Relaxed structures: I4/mmm Mn2Au(001) on F-43m CdTe(100)

4 cells of Mn2Au(001) on 2 of CdTe(100), with [100] along [001]; the film is strained by −1.3% and −1.3% in the plane and +1.4% along its normal. The learned potential PET-MAD placed the film on the substrate, for up to three pairs of terminations. DFT then relaxed up to 6 Å on each side of the interface, with the rest of the substrate held and the rest of the film rigid, and the same atoms of each slab alone.

The interface (12 Au, 14 Cd, 24 Mn and 14 Te atoms), relaxed in r2SCAN+rVV10:
64
Lattice="4.6152 4.6152 0 -4.6152 4.6152 0 0 0 46.08" pbc="T T F"
Te -0.323 2.311 6.707
Cd 2.305 2.304 6.671
Te 0.319 6.923 6.703
Cd 0 0.001 8.383
Cd 0 4.618 8.387
Te -2.309 4.63 10.033
Te 2.308 4.602 10.033
Cd -2.308 2.308 11.658
Cd 2.308 2.308 11.658
Te 0 2.308 13.29
Te 0 6.923 13.29
Cd 0 0 14.922
Cd 0 4.615 14.922
Te -2.308 4.615 16.554
Te 2.308 4.615 16.554
Cd -2.308 2.308 18.185
Cd 2.308 2.308 18.185
Te 0 2.308 19.817
Te 0 6.923 19.817
Cd 0 0 21.449
Cd 0 4.615 21.449
Te -2.308 4.778 22.978
Te 2.308 4.507 23.086
Cd -2.301 2.363 24.351
Cd 2.322 2.327 24.901
Te -0.207 2.145 26.396
Te 0.226 6.76 26.417
Cd -2.295 4.49 26.649
Mn 0.113 4.412 28.146
Mn -2.302 6.826 28.114
Mn -0.085 9.046 28.146
Mn 2.33 6.665 28.253
Mn -2.293 4.437 29.53
Mn 0.029 2.12 29.559
Mn 2.322 4.417 29.555
Mn -0.001 6.734 29.552
Au 0.013 4.429 30.971
Au -2.292 6.728 30.973
Au 2.32 6.738 30.984
Au 0.015 9.041 30.971
Mn 0.015 2.12 32.417
Mn -2.294 4.426 32.417
Mn 2.322 4.425 32.414
Mn 0.013 6.735 32.417
Mn 0.014 4.427 33.779
Mn -2.294 6.734 33.779
Mn 2.322 6.734 33.779
Mn 0.014 9.042 33.779
Au 0.014 2.119 35.226
Au -2.294 4.427 35.226
Au 2.322 4.427 35.226
Au 0.014 6.734 35.226
Mn 0.014 4.427 36.672
Mn -2.294 6.734 36.672
Mn 2.322 6.734 36.672
Mn 0.014 9.042 36.672
Mn 0.014 2.119 38.066
Mn -2.294 4.427 38.066
Mn 2.322 4.427 38.066
Mn 0.014 6.734 38.066
Au 0.014 4.427 39.512
Au -2.294 6.734 39.512
Au 2.322 6.734 39.512
Au 0.014 9.042 39.512

The strained slab of I4/mmm Mn2Au(001) alone (12 Au and 24 Mn atoms), relaxed in r2SCAN+rVV10:
36
Lattice="4.6152 4.6152 0 -4.6152 4.6152 0 0 0 25.6" pbc="T T F"
Mn 0.012 4.431 7.101
Mn -2.295 6.739 7.101
Mn 2.32 6.739 7.101
Mn 0.012 9.047 7.101
Mn 0.012 2.124 8.454
Mn -2.295 4.431 8.454
Mn 2.32 4.431 8.454
Mn 0.012 6.739 8.454
Au 0.012 4.431 9.946
Au -2.295 6.739 9.946
Au 2.32 6.739 9.946
Au 0.012 9.047 9.946
Mn 0.012 2.124 11.394
Mn -2.295 4.431 11.394
Mn 2.32 4.431 11.394
Mn 0.012 6.739 11.394
Mn 0.012 4.431 12.774
Mn -2.295 6.739 12.774
Mn 2.32 6.739 12.774
Mn 0.012 9.047 12.774
Au 0.012 2.124 14.22
Au -2.295 4.431 14.22
Au 2.32 4.431 14.22
Au 0.012 6.739 14.22
Mn 0.012 4.431 15.667
Mn -2.295 6.739 15.667
Mn 2.32 6.739 15.667
Mn 0.012 9.047 15.667
Mn 0.012 2.124 17.061
Mn -2.295 4.431 17.061
Mn 2.32 4.431 17.061
Mn 0.012 6.739 17.061
Au 0.012 4.431 18.507
Au -2.295 6.739 18.507
Au 2.32 6.739 18.507
Au 0.012 9.047 18.507

The interface (12 Au, 14 Cd, 24 Mn and 14 Te atoms), relaxed in r2SCAN+rVV10:
64
Lattice="4.6152 4.6152 0 -4.6152 4.6152 0 0 0 48" pbc="T T F"
Te -0.323 2.311 7.12
Cd 2.305 2.304 7.085
Te 0.319 6.923 7.116
Cd 0 0.001 8.796
Cd 0 4.618 8.8
Te -2.309 4.63 10.447
Te 2.308 4.602 10.447
Cd -2.308 2.308 12.072
Cd 2.308 2.308 12.072
Te 0 2.308 13.704
Te 0 6.923 13.704
Cd 0 0 15.335
Cd 0 4.615 15.335
Te -2.308 4.615 16.967
Te 2.308 4.615 16.967
Cd -2.308 2.308 18.599
Cd 2.308 2.308 18.599
Te 0 2.308 20.23
Te 0 6.923 20.23
Cd 0 0 21.862
Cd 0 4.615 21.862
Te -2.296 4.594 23.492
Te 2.293 4.601 23.489
Cd -2.311 6.904 25.125
Cd 2.294 6.901 25.14
Te -0.006 1.966 26.726
Te -0.013 7.239 26.735
Cd -0.039 4.593 27.834
Au -0.041 2.212 29.511
Au -0.041 6.936 29.514
Au -2.356 4.568 29.563
Au 2.276 4.569 29.566
Mn -0.041 4.572 30.9
Mn -2.349 6.876 30.925
Mn 2.267 6.877 30.925
Mn -0.04 9.188 30.944
Mn -0.041 2.259 32.315
Mn -2.353 4.569 32.336
Mn 2.27 4.569 32.337
Mn -0.041 6.882 32.316
Au -0.042 4.569 33.76
Au -2.349 6.877 33.766
Au 2.266 6.877 33.766
Au -0.041 9.185 33.77
Mn -0.042 2.262 35.204
Mn -2.349 4.569 35.204
Mn 2.266 4.569 35.204
Mn -0.042 6.877 35.204
Mn -0.042 4.569 36.598
Mn -2.349 6.877 36.598
Mn 2.266 6.877 36.598
Mn -0.042 9.184 36.598
Au -0.042 2.262 38.044
Au -2.349 4.569 38.044
Au 2.266 4.569 38.044
Au -0.042 6.877 38.044
Mn -0.042 4.569 39.491
Mn -2.349 6.877 39.491
Mn 2.266 6.877 39.491
Mn -0.042 9.184 39.491
Mn -0.042 2.262 40.885
Mn -2.349 4.569 40.885
Mn 2.266 4.569 40.885
Mn -0.042 6.877 40.885

The strained slab of I4/mmm Mn2Au(001) alone (12 Au and 24 Mn atoms), relaxed in r2SCAN+rVV10:
36
Lattice="4.6152 4.6152 0 -4.6152 4.6152 0 0 0 25.6" pbc="T T F"
Au -0.042 2.26 7.154
Au -2.349 4.568 7.154
Au 2.266 4.568 7.154
Au -0.042 6.876 7.154
Mn -0.042 4.568 8.512
Mn -2.349 6.876 8.512
Mn 2.266 6.876 8.512
Mn -0.042 9.183 8.512
Mn -0.042 2.26 9.933
Mn -2.349 4.568 9.933
Mn 2.266 4.568 9.933
Mn -0.042 6.876 9.933
Au -0.042 4.568 11.373
Au -2.349 6.876 11.373
Au 2.266 6.876 11.373
Au -0.042 9.184 11.373
Mn -0.042 2.261 12.826
Mn -2.349 4.568 12.826
Mn 2.266 4.568 12.826
Mn -0.042 6.876 12.826
Mn -0.042 4.568 14.22
Mn -2.349 6.876 14.22
Mn 2.266 6.876 14.22
Mn -0.042 9.184 14.22
Au -0.042 2.261 15.667
Au -2.349 4.568 15.667
Au 2.266 4.568 15.667
Au -0.042 6.876 15.667
Mn -0.042 4.568 17.113
Mn -2.349 6.876 17.113
Mn 2.266 6.876 17.113
Mn -0.042 9.184 17.113
Mn -0.042 2.261 18.507
Mn -2.349 4.568 18.507
Mn 2.266 4.568 18.507
Mn -0.042 6.876 18.507
